Relaxed structures: amorphous In82Mg18 oxide

A learned potential made each cell by melting and quenching, and DFT then relaxed it at 0 K.

A cell of the glass, with its volume free (In34Mg7O58), relaxed in r2SCAN+rVV10:
99
Lattice="10.9246 0 0 0 10.9246 0 0 0 10.9246" pbc="T T T"
O 7.463 1.685 0.185
In 0.723 8.666 0.322
O 10.7 3.337 0.603
O 4.893 9.061 0.579
O 7.625 9.722 0.731
In 6.561 5.304 0.759
In 3.674 7.333 0.751
In 0.908 1.382 1.14
In 1.206 4.805 1.107
O 9.858 0.774 1.167
O 8.589 4.921 1.396
In 8.697 2.663 1.508
O 1.982 10.467 1.461
Mg 4.018 10.439 1.727
In 4.056 3.052 1.802
O 5.366 6.7 1.9
O 1.974 2.915 2.014
O 10.593 8.63 2.033
In 6.438 8.517 2.138
O 5.85 3.976 2.164
In 9.029 10.064 2.256
O 2.4 7.754 2.355
O 4.501 1.202 2.475
O 0.502 5.271 2.998
O 7.926 0.829 3.122
O 3.25 4.733 3.243
In 1.3 9.485 3.229
In 9.326 5.411 3.274
O 5.18 9.728 3.299
O 8.068 8.432 3.413
O 8.98 3.298 3.67
In 5.153 5.447 3.656
In 5.987 0.913 3.843
O 10.322 10.303 4.007
In 1.657 3.476 4.1
O 7.169 5.694 4.086
In 2.092 6.399 4.081
O 0.584 1.723 4.303
In 9.508 1.29 4.522
In 9.752 8.424 4.722
O 0.884 7.966 4.761
O 5.846 2.848 4.859
O 4.055 6.865 4.897
O 2.458 10.166 4.918
In 4.382 9.171 5.144
In 7.523 3.933 5.198
O 9.43 6.319 5.163
O 3.003 2.574 5.554
Mg 7.427 7.016 5.624
O 1.297 4.935 5.651
O 5.379 0.186 5.855
In 1.736 0.962 5.96
O 8.227 0.869 6.068
O 6.012 8.342 6.146
O 8.536 8.554 6.35
In 4.897 2.183 6.612
In 1.503 8.852 6.584
O 6.423 5.529 6.672
In 7.127 10.1 6.71
O 8.881 3.872 6.774
In 10.448 5.476 6.853
O 10.771 10.01 6.929
O 3.44 8.48 7.021
In 4.736 6.772 7.122
Mg 2.158 3.796 7.151
O 0.691 2.123 7.354
Mg 8.489 2.038 7.557
O 0.5 7.335 7.681
O 6.609 2.54 7.942
O 3.318 5.531 8.03
O 2.376 10.808 7.967
O 3.676 2.873 8.125
In 9.579 8.53 8.167
In 7.388 4.721 8.313
O 8.946 6.474 8.36
O 0.725 4.62 8.474
In 0.342 0.275 8.586
O 7.788 9.843 8.737
In 3.809 9.46 8.891
O 9.486 1.32 9.031
O 5.12 7.787 9.025
In 1.748 6.388 9.123
Mg 3.12 1.432 9.302
O 4.801 0.289 9.376
In 10.68 3.029 9.403
Mg 3.99 4.33 9.508
O 8.818 4.061 9.664
O 10.402 9.597 9.847
In 5.908 2.09 9.905
O 5.926 4.54 9.854
O 1.308 1.519 10.043
O 2.425 8.251 10.08
In 6.628 8.709 10.07
Mg 8.638 0.162 10.401
In 9.291 5.938 10.447
O 4.035 2.668 10.695
O 0.32 6.49 10.844
O 2.916 5.45 10.921
O 7.54 7.012 10.921

A cell of the glass, with its volume free (In34Mg7O58), relaxed in r2SCAN+rVV10:
99
Lattice="10.8967 0 0 0 10.8967 0 0 0 10.8967" pbc="T T T"
In 3.541 9.819 0.041
In 9.086 4.743 0.329
O 5.522 8.966 0.382
O 9.361 0.223 0.532
O 10.066 2.796 0.503
O 8.197 6.779 0.494
O 4.84 3.649 0.755
In 0.227 9.924 0.792
In 1.137 2.166 1.099
O 7.479 3.464 1.083
O 2.282 8.552 1.167
O 6.616 0.493 1.417
In 4.787 1.631 1.547
O 2.028 5.728 1.503
In 8.327 1.665 1.749
O 10.356 8.188 1.731
O 6.074 6.424 1.935
In 3.881 6.784 1.959
O 2.944 2.335 2.127
O 3.971 10.629 2.081
O 9.807 5.44 2.219
In 5.95 4.412 2.533
In 5.727 9.515 2.567
O 0.733 10.805 2.65
In 0.62 6.638 2.779
In 8.098 6.753 2.758
O 0.569 2.854 3.06
O 7.543 8.712 3.126
In 2.495 3.949 3.344
In 2.552 9.715 3.35
O 5.828 2.513 3.494
O 4.119 5.322 3.536
O 4.187 8.208 3.453
O 8.918 2.315 3.608
In 10.253 9.06 3.616
Mg 10.597 1.197 3.772
O 7.568 4.883 3.825
In 9.976 4.225 3.861
O 1.283 8.229 4.038
O 1.048 5.174 4.329
O 9.293 10.653 4.344
O 9.657 7.138 4.367
Mg 4.67 1.392 4.578
O 5.781 10.575 4.587
Mg 7.542 9.855 4.682
O 3.117 0.084 4.966
In 7.455 3.007 4.995
Mg 4.159 6.877 4.973
O 3.277 3.026 5.129
O 0.207 1.216 5.626
O 9.267 4.124 5.871
In 2.154 1.562 6.1
Mg 1.734 5.007 6.154
O 8.251 9.045 6.282
In 10.118 7.35 6.394
O 4.443 8.209 6.436
O 8.295 1.477 6.514
O 5.04 1.614 6.541
O 3.614 5.611 6.479
In 4.514 10.266 6.469
In 9.632 10.648 6.502
O 6.616 3.9 6.739
In 4.542 3.73 6.793
O 0.185 9.165 6.838
In 10.229 2.592 6.906
O 1.401 3.284 7.244
O 0.423 5.924 7.203
Mg 6.668 1.244 7.567
In 8.176 4.889 7.717
O 2.709 0.402 7.783
In 6.998 8.446 7.778
O 8.689 6.894 7.927
O 5.98 10.317 8.037
In 3.801 7.071 8.128
O 10.52 0.671 8.281
In 1.198 9.953 8.494
O 5.817 7.012 8.639
O 9.672 3.538 8.692
O 4.422 3.413 8.916
In 0.701 4.606 8.877
O 2.43 5.785 9.161
O 2.842 8.699 9.202
In 3.048 1.77 9.334
O 7.323 1.573 9.457
O 7.981 9.152 9.526
O 7.432 4.896 9.672
In 9.459 1.579 9.785
In 9.359 7.637 9.917
O 0.227 8.723 9.931
In 6.251 3.296 10.137
O 1.885 3.252 10.268
O 10.664 5.918 10.269
In 6.61 10.543 10.275
O 4.57 0.764 10.398
Mg 3.441 4.594 10.483
O 1.675 0.348 10.631
In 1.673 7.131 10.587
In 6.218 6.92 10.707
O 4.189 6.408 10.844

A cell of the glass, with its volume free (In34Mg7O58), relaxed in r2SCAN+rVV10:
99
Lattice="10.9047 0 0 0 10.9047 0 0 0 10.9047" pbc="T T T"
O 9.553 7.011 0.126
O 3.958 8.356 0.188
In 10.178 2.899 0.435
O 3.991 5.376 0.403
O 1.405 6.91 0.395
In 8.297 8.689 0.618
In 0.283 10.628 0.726
O 5.709 2.765 0.949
O 7.13 10.546 0.92
O 0.965 4.128 1.024
In 5.214 9.744 1.098
O 8.371 2.129 1.176
O 6.476 7.864 1.281
In 10.783 5.908 1.405
O 3.765 0.392 1.61
In 7.209 4.13 1.594
O 0.368 1.521 1.663
O 9.198 4.649 1.829
In 2.841 7.684 1.807
O 1.47 9.332 2.013
O 9.549 9.743 2.055
Mg 3.972 4.914 2.284
Mg 8.295 0.506 2.464
In 4.99 1.768 2.626
Mg 1.523 2.841 2.599
O 5.757 5.488 2.797
O 2.705 6.107 3.07
O 4.419 8.885 3.078
O 3.564 3.23 3.16
In 6.271 7.53 3.307
O 6.674 1.005 3.434
O 10.822 6.537 3.37
In 10.81 8.649 3.375
In 2.633 10.554 3.397
O 7.639 3.691 3.841
O 0.34 3.749 3.985
In 9.406 4.857 3.956
O 1.811 1.489 4.121
O 7.097 9.198 4.191
O 4.199 0.632 4.413
O 9.214 0.847 4.46
Mg 1.465 5.535 4.451
O 7.779 6.347 4.504
O 1.321 9.578 4.683
In 6.149 5 4.792
In 0.036 1.873 5.009
In 7.396 2.045 5.122
In 5.452 10.089 5.06
O 9.868 8.334 5.221
In 3.458 2.461 5.257
In 8.583 10.015 5.55
O 5.549 3.249 5.729
O 5.111 6.548 5.857
O 9.975 5.091 6.003
O 1.668 6.737 6.073
O 6.845 0.337 6.209
O 2.488 4.181 6.193
In 8.79 6.781 6.329
In 0.75 8.622 6.396
O 8.159 2.943 6.911
O 7.779 8.557 6.896
O 0.388 1.77 7.045
O 4.856 9.517 7.094
O 3.708 1.447 7.172
In 3.496 6.029 7.171
O 10.097 10.074 7.229
In 0.571 5.39 7.388
In 6.037 7.688 7.494
In 6.395 3.872 7.688
O 7.298 5.812 7.666
In 5.565 0.56 7.977
In 2.761 2.998 8.109
O 10.079 6.949 8.135
In 9.79 2.83 8.191
O 4.421 4.472 8.304
O 1.597 9.072 8.259
In 0.514 0.193 8.531
In 8.597 9.473 8.626
O 0.892 3.812 8.731
O 1.944 6.263 8.767
O 4.505 7.265 8.758
O 7.452 0.196 8.921
O 6.006 2.436 9.134
In 3.545 9.144 9.082
In 8.3 5.973 9.624
In 0.443 7.737 9.644
O 7.397 8.004 9.601
O 10.133 1.416 9.732
O 9.233 4.101 9.757
O 4.658 10.765 9.824
O 10.156 9.48 10.123
O 3.148 2.9 10.191
O 1.796 10.877 10.154
Mg 4.975 3.847 10.296
In 2.187 4.902 10.388
In 7.168 1.396 10.571
Mg 3.303 1.04 10.699
O 6.62 5.181 10.652
Mg 5.319 6.785 10.695
